Relaxed structures: P-6m2 WN(0001) on P42/mnm MgF2(100)

10 cells of WN(0001) on 5 of MgF2(100), with [4-510] along [012]; the film is strained by +1.1% and −2.0% in the plane and +0.5% along its normal. The learned potential PET-MAD placed the film on the substrate, for up to three pairs of terminations. DFT then relaxed up to 6 Å on each side of the interface, with the rest of the substrate held and the rest of the film rigid, and the same atoms of each slab alone.

The interface (80 F, 40 Mg, 40 N and 40 W atoms), relaxed in r2SCAN+rVV10:
200
Lattice="-6.0533 4.5863 0 -3.0267 -9.1727 0 0 0 43.2" pbc="T T F"
F -3.028 -7.535 6.708
F -6.054 -2.948 6.708
F -3.028 -2.948 6.708
F -6.054 1.638 6.708
F -3.028 1.638 6.708
Mg -4.541 -6.936 7.69
Mg -7.567 -2.35 7.69
Mg -4.541 -2.35 7.69
Mg -1.514 -2.35 7.69
Mg -4.541 2.237 7.69
F -6.054 -5.865 8.537
F -3.027 -5.865 8.537
F -6.054 -1.279 8.537
F -3.027 -1.279 8.537
F -6.054 3.308 8.537
F -7.567 -3.634 9.15
F -4.541 -3.633 9.15
F -1.514 -3.633 9.15
F -4.541 0.953 9.15
F -1.514 0.953 9.15
Mg -3.027 -9.17 10.027
Mg -6.054 -4.583 10.027
Mg -3.027 -4.583 10.027
Mg -6.054 0.003 10.027
Mg -3.027 0.003 10.027
F -7.567 -5.513 10.916
F -4.54 -5.513 10.916
F -7.567 -0.927 10.916
F -4.54 -0.927 10.916
F -1.514 -0.927 10.916
F -3.027 -7.798 11.437
F -6.053 -3.212 11.437
F -3.027 -3.212 11.437
F -6.053 1.375 11.437
F -3.027 1.375 11.437
Mg -4.54 -6.88 12.337
Mg -7.567 -2.293 12.337
Mg -4.54 -2.293 12.337
Mg -1.513 -2.293 12.337
Mg -4.54 2.293 12.337
F -6.053 -5.975 13.242
F -3.027 -5.975 13.242
F -6.053 -1.388 13.242
F -3.027 -1.388 13.242
F -6.053 3.198 13.242
F -7.567 -3.682 13.726
F -4.54 -3.681 13.726
F -1.513 -3.682 13.726
F -4.54 0.905 13.726
F -1.513 0.905 13.726
Mg -6.053 -4.586 14.63
Mg -3.027 -4.586 14.63
Mg -6.053 0 14.63
Mg -3.027 0 14.63
Mg 0 0 14.63
F -7.567 -5.491 15.535
F -4.54 -5.491 15.535
F -7.567 -0.905 15.535
F -4.54 -0.905 15.535
F -1.513 -0.905 15.535
F -3.027 -7.784 16.019
F -6.053 -3.198 16.019
F -3.027 -3.198 16.019
F -6.053 1.388 16.019
F -3.027 1.388 16.019
Mg -4.54 -6.88 16.924
Mg -7.567 -2.293 16.924
Mg -4.54 -2.293 16.924
Mg -1.513 -2.293 16.924
Mg -4.54 2.293 16.924
F -6.053 -5.975 17.828
F -3.027 -5.975 17.828
F -6.053 -1.388 17.828
F -3.027 -1.388 17.828
F -6.053 3.198 17.828
F -7.567 -3.682 18.312
F -4.54 -3.681 18.312
F -1.513 -3.682 18.312
F -4.54 0.905 18.312
F -1.513 0.905 18.312
Mg -6.053 -4.586 19.217
Mg -3.027 -4.586 19.217
Mg -6.053 0 19.217
Mg -3.027 0 19.217
Mg 0 0 19.217
F -7.555 -5.497 20.088
F -4.546 -5.51 20.127
F -7.561 -0.96 20.109
F -4.541 -0.945 20.086
F -1.524 -0.93 20.065
F -3.03 -3.237 20.647
F -6.069 1.386 20.62
F -3.023 -7.837 20.676
F -6.047 -3.279 20.693
F -3.011 1.391 20.656
Mg -4.537 -2.312 21.533
Mg -1.536 -2.256 21.491
Mg -4.551 2.369 21.499
Mg -4.515 -6.86 21.569
Mg -7.554 -2.363 21.595
F -6.03 -1.329 22.334
F -3.061 -1.281 22.315
F -6.108 3.329 22.284
F -2.97 -5.904 22.359
F -6.048 -5.964 22.514
F -4.59 0.985 22.841
F -1.54 -3.575 22.992
F -1.479 0.965 23.046
F -7.551 -3.803 23.099
F -4.461 -3.618 23.083
Mg -6.108 0.069 23.73
Mg -3.097 0.114 23.708
Mg -2.896 -4.64 23.894
Mg -5.915 -4.618 23.995
Mg -0.068 -0.17 23.957
F -7.359 -1.314 24.487
F -4.238 -5.764 24.588
F -1.919 -1.085 24.598
F -4.635 -0.676 24.628
F -5.545 2.638 24.592
W -5.503 2.616 26.627
W -3.853 -5.636 26.727
W -7.151 -1.88 26.656
W -2.144 -1.057 26.709
W -4.888 -0.193 26.702
W -6.527 -4.652 26.828
W -1.653 -3.76 26.846
W -4.378 -2.916 26.825
W -2.865 1.728 26.833
W -3.162 -8.326 26.878
N -5.973 1.076 28.067
N -2.174 -5.375 28.193
N -4.871 -4.446 28.236
N -7.571 -3.441 28.228
N -2.786 -2.55 28.22
N -5.544 -1.643 28.165
N -0.643 -0.803 28.211
N -3.333 0.116 28.168
N -4.037 2.922 28.209
N -4.292 -7.121 28.264
W -3.157 -8.39 29.603
W -3.755 -5.605 29.641
W -6.515 -4.704 29.62
W -1.61 -3.793 29.561
W -4.385 -2.856 29.618
W -7.087 -1.934 29.617
W -2.267 -1.032 29.627
W -4.982 -0.102 29.6
W -2.88 1.706 29.612
W -5.607 2.595 29.6
N -4.266 -7.171 31.062
N -2.142 -5.304 31.064
N -4.885 -4.401 31.068
N -7.606 -3.499 31.069
N -2.751 -2.599 31.062
N -5.471 -1.656 31.076
N -0.632 -0.739 31.078
N -3.361 0.187 31.078
N -6.093 1.081 31.073
N -3.961 2.922 31.085
W -3.15 -8.362 32.503
W -3.756 -5.61 32.503
W -6.48 -4.693 32.503
W -1.637 -3.776 32.503
W -4.361 -2.859 32.503
W -7.085 -1.941 32.503
W -2.242 -1.024 32.503
W -4.966 -0.107 32.503
W -2.848 1.728 32.503
W -5.572 2.645 32.503
N -4.261 -7.156 33.88
N -2.143 -5.322 33.88
N -4.867 -4.404 33.88
N -7.591 -3.487 33.88
N -2.748 -2.57 33.88
N -5.472 -1.653 33.88
N -0.629 -0.735 33.88
N -3.353 0.182 33.88
N -6.077 1.099 33.88
N -3.959 2.934 33.88
W -3.15 -8.39 35.415
W -3.755 -5.638 35.415
W -6.479 -4.721 35.415
W -1.636 -3.803 35.415
W -4.36 -2.886 35.415
W -7.084 -1.969 35.415
W -2.242 -1.051 35.415
W -4.966 -0.134 35.415
W -2.847 1.7 35.415
W -5.571 2.618 35.415
N -4.263 -7.19 36.549
N -2.145 -5.355 36.549
N -4.869 -4.438 36.549
N -7.593 -3.521 36.549
N -2.75 -2.604 36.549
N -5.474 -1.686 36.549
N -0.631 -0.769 36.549
N -3.355 0.148 36.549
N -6.079 1.065 36.549
N -3.961 2.9 36.549

The strained slab of P-6m2 WN(0001) alone (40 N and 40 W atoms), relaxed in r2SCAN+rVV10:
80
Lattice="-6.0533 4.5863 0 -3.0267 -9.1727 0 0 0 23.04" pbc="T T F"
W -3.185 -8.365 6.609
W -3.79 -5.613 6.609
W -6.515 -4.696 6.609
W -1.672 -3.778 6.609
W -4.396 -2.861 6.609
W -7.12 -1.944 6.609
W -2.277 -1.027 6.609
W -5.001 -0.11 6.609
W -2.883 1.725 6.609
W -5.607 2.642 6.609
N -4.302 -7.183 8.037
N -2.183 -5.348 8.037
N -4.907 -4.431 8.037
N -7.631 -3.514 8.037
N -2.788 -2.597 8.037
N -5.512 -1.679 8.037
N -0.67 -0.762 8.037
N -3.394 0.155 8.037
N -6.118 1.072 8.037
N -3.999 2.907 8.037
W -3.186 -8.382 9.45
W -3.791 -5.63 9.45
W -6.515 -4.713 9.45
W -1.673 -3.796 9.45
W -4.397 -2.878 9.45
W -7.121 -1.961 9.45
W -2.278 -1.044 9.45
W -5.002 -0.126 9.45
W -2.883 1.708 9.45
W -5.607 2.625 9.45
N -4.282 -7.17 10.918
N -2.163 -5.335 10.918
N -4.887 -4.418 10.918
N -7.611 -3.501 10.918
N -2.769 -2.583 10.918
N -5.493 -1.666 10.918
N -0.65 -0.749 10.918
N -3.374 0.168 10.918
N -6.098 1.086 10.918
N -3.979 2.92 10.918
W -3.165 -8.368 12.345
W -3.771 -5.616 12.345
W -6.495 -4.699 12.345
W -1.652 -3.781 12.345
W -4.376 -2.864 12.345
W -7.1 -1.947 12.345
W -2.257 -1.03 12.345
W -4.981 -0.112 12.345
W -2.863 1.722 12.345
W -5.587 2.639 12.345
N -4.276 -7.162 13.723
N -2.158 -5.327 13.723
N -4.882 -4.41 13.723
N -7.606 -3.493 13.723
N -2.763 -2.575 13.723
N -5.487 -1.658 13.723
N -0.644 -0.741 13.723
N -3.368 0.176 13.723
N -6.092 1.094 13.723
N -3.974 2.928 13.723
W -3.165 -8.395 15.258
W -3.77 -5.643 15.258
W -6.494 -4.726 15.258
W -1.651 -3.809 15.258
W -4.375 -2.892 15.258
W -7.099 -1.974 15.258
W -2.257 -1.057 15.258
W -4.981 -0.14 15.258
W -2.862 1.695 15.258
W -5.586 2.612 15.258
N -4.278 -7.196 16.392
N -2.16 -5.361 16.392
N -4.884 -4.444 16.392
N -7.608 -3.526 16.392
N -2.765 -2.609 16.392
N -5.489 -1.692 16.392
N -0.646 -0.775 16.392
N -3.37 0.143 16.392
N -6.094 1.06 16.392
N -3.976 2.894 16.392

The interface (80 F, 40 Mg, 40 N and 40 W atoms), relaxed in r2SCAN+rVV10:
200
Lattice="-6.0533 4.5863 0 -3.0267 -9.1727 0 0 0 44.8" pbc="T T F"
F -3.028 -7.535 7.268
F -6.054 -2.948 7.268
F -3.028 -2.948 7.268
F -6.054 1.638 7.268
F -3.028 1.638 7.268
Mg -4.541 -6.936 8.251
Mg -7.567 -2.35 8.251
Mg -4.541 -2.35 8.251
Mg -1.514 -2.35 8.251
Mg -4.541 2.237 8.251
F -6.054 -5.865 9.097
F -3.027 -5.865 9.097
F -6.054 -1.279 9.097
F -3.027 -1.279 9.097
F -6.054 3.308 9.097
F -7.567 -3.634 9.71
F -4.541 -3.633 9.71
F -1.514 -3.633 9.71
F -4.541 0.953 9.71
F -1.514 0.953 9.71
Mg -3.027 -9.17 10.588
Mg -6.054 -4.583 10.588
Mg -3.027 -4.583 10.588
Mg -6.054 0.003 10.588
Mg -3.027 0.003 10.588
F -7.567 -5.513 11.477
F -4.54 -5.513 11.477
F -7.567 -0.927 11.477
F -4.54 -0.927 11.477
F -1.514 -0.927 11.477
F -3.027 -7.798 11.998
F -6.053 -3.212 11.998
F -3.027 -3.212 11.998
F -6.053 1.375 11.998
F -3.027 1.375 11.998
Mg -4.54 -6.88 12.898
Mg -7.567 -2.293 12.898
Mg -4.54 -2.293 12.898
Mg -1.513 -2.293 12.898
Mg -4.54 2.293 12.898
F -6.053 -5.975 13.803
F -3.027 -5.975 13.803
F -6.053 -1.388 13.803
F -3.027 -1.388 13.803
F -6.053 3.198 13.803
F -7.567 -3.682 14.286
F -4.54 -3.681 14.286
F -1.513 -3.682 14.286
F -4.54 0.905 14.286
F -1.513 0.905 14.286
Mg -6.053 -4.586 15.191
Mg -3.027 -4.586 15.191
Mg -6.053 0 15.191
Mg -3.027 0 15.191
Mg 0 0 15.191
F -7.567 -5.491 16.096
F -4.54 -5.491 16.096
F -7.567 -0.905 16.096
F -4.54 -0.905 16.096
F -1.513 -0.905 16.096
F -3.027 -7.784 16.58
F -6.053 -3.198 16.58
F -3.027 -3.198 16.58
F -6.053 1.388 16.58
F -3.027 1.388 16.58
Mg -4.54 -6.88 17.484
Mg -7.567 -2.293 17.484
Mg -4.54 -2.293 17.484
Mg -1.513 -2.293 17.484
Mg -4.54 2.293 17.484
F -6.053 -5.975 18.389
F -3.027 -5.975 18.389
F -6.053 -1.388 18.389
F -3.027 -1.388 18.389
F -6.053 3.198 18.389
F -7.567 -3.682 18.873
F -4.54 -3.681 18.873
F -1.513 -3.682 18.873
F -4.54 0.905 18.873
F -1.513 0.905 18.873
Mg -6.053 -4.586 19.778
Mg -3.027 -4.586 19.778
Mg -6.053 0 19.778
Mg -3.027 0 19.778
Mg 0 0 19.778
F -7.566 -5.516 20.663
F -4.541 -5.515 20.661
F -7.568 -0.931 20.658
F -4.54 -0.932 20.657
F -1.511 -0.932 20.659
F -3.029 -7.814 21.211
F -6.054 -3.231 21.21
F -3.024 -3.232 21.213
F -6.05 1.355 21.217
F -3.029 1.357 21.217
Mg -4.541 -6.864 22.092
Mg -7.569 -2.284 22.088
Mg -4.54 -2.285 22.09
Mg -1.51 -2.284 22.093
Mg -4.54 2.308 22.099
F -6.052 -5.898 22.938
F -3.026 -5.898 22.932
F -6.057 -1.31 22.913
F -3.023 -1.309 22.912
F -6.053 3.279 22.932
F -7.563 -3.539 23.599
F -4.539 -3.547 23.594
F -1.513 -3.544 23.606
F -4.545 1.05 23.615
F -1.511 1.05 23.594
Mg -6.052 -4.633 24.416
Mg -3.028 -4.637 24.411
Mg -6.059 -0.068 24.399
Mg -3.026 -0.053 24.386
Mg -6.047 4.546 24.409
F -7.566 -5.317 25.326
F -4.54 -5.305 25.336
F -7.571 -0.753 25.32
F -4.536 -0.805 25.257
F -1.513 -0.73 25.302
N -3.33 -5.812 27.813
N -6.058 -4.892 27.808
N -8.785 -3.976 27.797
N -3.934 -3.059 27.802
N -6.658 -2.142 27.807
N -1.824 -1.232 27.835
N -4.545 -0.307 27.831
N -7.265 0.612 27.81
N -2.426 1.524 27.801
N -5.15 2.438 27.816
W -4.943 -6.074 28.929
W -7.668 -5.157 28.936
W -2.823 -4.242 28.937
W -5.545 -3.324 28.936
W -8.27 -2.406 28.929
W -3.431 -1.487 28.943
W -6.155 -0.571 28.939
W -1.31 0.345 28.946
W -4.03 1.265 28.949
W -6.756 2.183 28.945
N -3.334 -5.757 30.465
N -6.057 -4.84 30.461
N -8.781 -3.922 30.455
N -3.94 -3.004 30.461
N -6.664 -2.087 30.463
N -1.823 -1.169 30.48
N -4.547 -0.25 30.478
N -7.271 0.666 30.466
N -2.425 1.583 30.458
N -5.151 2.5 30.468
W -4.949 -6.062 31.85
W -8.278 -2.394 31.85
W -7.673 -5.141 31.851
W -2.833 -4.226 31.852
W -5.555 -3.31 31.851
W -3.439 -1.476 31.857
W -6.165 -0.557 31.855
W -1.316 0.364 31.854
W -4.039 1.28 31.856
W -6.765 2.193 31.857
N -3.342 -5.784 33.288
N -6.066 -4.867 33.288
N -8.79 -3.95 33.288
N -3.947 -3.032 33.288
N -6.671 -2.115 33.288
N -1.828 -1.198 33.288
N -4.552 -0.28 33.288
N -7.276 0.637 33.288
N -2.434 1.554 33.288
N -5.158 2.471 33.288
W -4.947 -6.08 34.739
W -7.671 -5.162 34.739
W -2.829 -4.245 34.739
W -5.553 -3.328 34.739
W -8.277 -2.411 34.739
W -3.434 -1.493 34.739
W -6.158 -0.576 34.739
W -1.315 0.341 34.739
W -4.039 1.258 34.739
W -6.763 2.176 34.739
N -3.337 -5.786 36.123
N -6.061 -4.868 36.123
N -8.785 -3.951 36.123
N -3.943 -3.034 36.123
N -6.667 -2.117 36.123
N -1.824 -1.199 36.123
N -4.548 -0.282 36.123
N -7.272 0.635 36.123
N -2.429 1.552 36.123
N -5.153 2.47 36.123
W -4.948 -6.066 37.552
W -7.672 -5.149 37.552
W -2.83 -4.231 37.552
W -5.554 -3.314 37.552
W -8.278 -2.397 37.552
W -3.435 -1.479 37.552
W -6.159 -0.562 37.552
W -1.316 0.355 37.552
W -4.04 1.272 37.552
W -6.764 2.19 37.552

The strained slab of P-6m2 WN(0001) alone (40 N and 40 W atoms), relaxed in r2SCAN+rVV10:
80
Lattice="-6.0533 4.5863 0 -3.0267 -9.1727 0 0 0 23.04" pbc="T T F"
N -3.323 -5.784 6.65
N -6.048 -4.867 6.65
N -8.771 -3.95 6.65
N -3.929 -3.032 6.65
N -6.653 -2.115 6.65
N -1.81 -1.198 6.65
N -4.534 -0.281 6.65
N -7.258 0.636 6.65
N -2.415 1.554 6.65
N -5.139 2.471 6.65
W -4.932 -6.047 7.777
W -7.656 -5.13 7.777
W -2.814 -4.212 7.777
W -5.538 -3.295 7.777
W -8.262 -2.378 7.776
W -3.419 -1.461 7.777
W -6.143 -0.543 7.777
W -1.3 0.374 7.777
W -4.024 1.291 7.777
W -6.748 2.208 7.777
N -3.326 -5.728 9.303
N -6.05 -4.811 9.303
N -8.774 -3.894 9.303
N -3.931 -2.976 9.303
N -6.655 -2.059 9.303
N -1.813 -1.142 9.303
N -4.537 -0.225 9.303
N -7.261 0.693 9.303
N -2.418 1.61 9.303
N -5.142 2.527 9.303
W -4.942 -6.033 10.691
W -7.666 -5.116 10.691
W -2.823 -4.199 10.691
W -5.547 -3.282 10.691
W -8.271 -2.364 10.691
W -3.428 -1.447 10.691
W -6.152 -0.53 10.691
W -1.31 0.388 10.691
W -4.034 1.305 10.691
W -6.758 2.222 10.691
N -3.333 -5.757 12.126
N -6.057 -4.84 12.126
N -8.781 -3.923 12.126
N -3.939 -3.005 12.126
N -6.663 -2.088 12.126
N -1.82 -1.171 12.126
N -4.544 -0.254 12.126
N -7.268 0.664 12.126
N -2.425 1.581 12.126
N -5.149 2.498 12.126
W -4.939 -6.053 13.578
W -7.663 -5.136 13.578
W -2.821 -4.218 13.578
W -5.545 -3.301 13.578
W -8.269 -2.384 13.578
W -3.426 -1.466 13.578
W -6.15 -0.549 13.578
W -1.307 0.368 13.578
W -4.031 1.285 13.578
W -6.755 2.203 13.578
N -3.329 -5.759 14.961
N -6.053 -4.842 14.961
N -8.777 -3.924 14.961
N -3.934 -3.007 14.961
N -6.658 -2.09 14.961
N -1.816 -1.173 14.961
N -4.54 -0.255 14.961
N -7.264 0.662 14.961
N -2.421 1.579 14.961
N -5.145 2.497 14.961
W -4.94 -6.039 16.39
W -7.664 -5.122 16.39
W -2.821 -4.204 16.39
W -5.545 -3.287 16.39
W -8.27 -2.37 16.39
W -3.427 -1.453 16.39
W -6.151 -0.535 16.39
W -1.308 0.382 16.39
W -4.032 1.299 16.39
W -6.756 2.216 16.39
